Relaxed crystal structures

Mg3NF3 (Pm-3m), relaxed in HSE06:
{"group": "Pm-3m", "cell": {"a": 4.211}, "sites": [["Mg", "3c", 0, 0.5, 0.5], ["N", "1b", 0.5, 0.5, 0.5], ["F", "3d", 0.5, 0, 0]]}

LiMgN (Pnma), relaxed in HSE06:
{"group": "Pnma", "cell": {"a": 7.125, "b": 3.472, "c": 4.974}, "sites": [["Li", "4c", 0.0963, 0.25, 0.0281], ["Mg", "4c", 0.1439, 0.25, 0.5201], ["N", "4c", 0.3799, 0.25, 0.7687]]}

LaBN2 (P-1), relaxed in HSE06:
{"group": "P-1", "cell": {"a": 6.6, "b": 6.916, "c": 7.783, "alpha": 105.91, "beta": 90.61, "gamma": 116.07}, "sites": [["La", "2i", 0.0332, 0.2829, 0.0781], ["La", "2i", 0.0389, 0.2852, 0.5625], ["La", "2i", 0.4437, 0.1621, 0.7977], ["B", "2i", 0.2341, 0.0813, 0.2746], ["B", "2i", 0.398, 0.7102, 0.8271], ["B", "2i", 0.3985, 0.7218, 0.5142], ["N", "2i", 0.013, 0.0168, 0.7514], ["N", "2i", 0.2619, 0.591, 0.3398], ["N", "2i", 0.2654, 0.556, 0.922], ["N", "2i", 0.272, 0.7153, 0.6708], ["N", "2i", 0.3532, 0.14, 0.4564], ["N", "2i", 0.3558, 0.1309, 0.1214]]}

Mg3NF3 (Pmmm), relaxed in HSE06:
{"group": "Pmmm", "cell": {"a": 3.08, "b": 5.985, "c": 4.184}, "sites": [["Mg", "1c", 0, 0, 0.5], ["Mg", "2o", 0.5, 0.2363, 0], ["N", "1a", 0, 0, 0], ["F", "1e", 0, 0.5, 0], ["F", "2p", 0.5, 0.2366, 0.5]]}
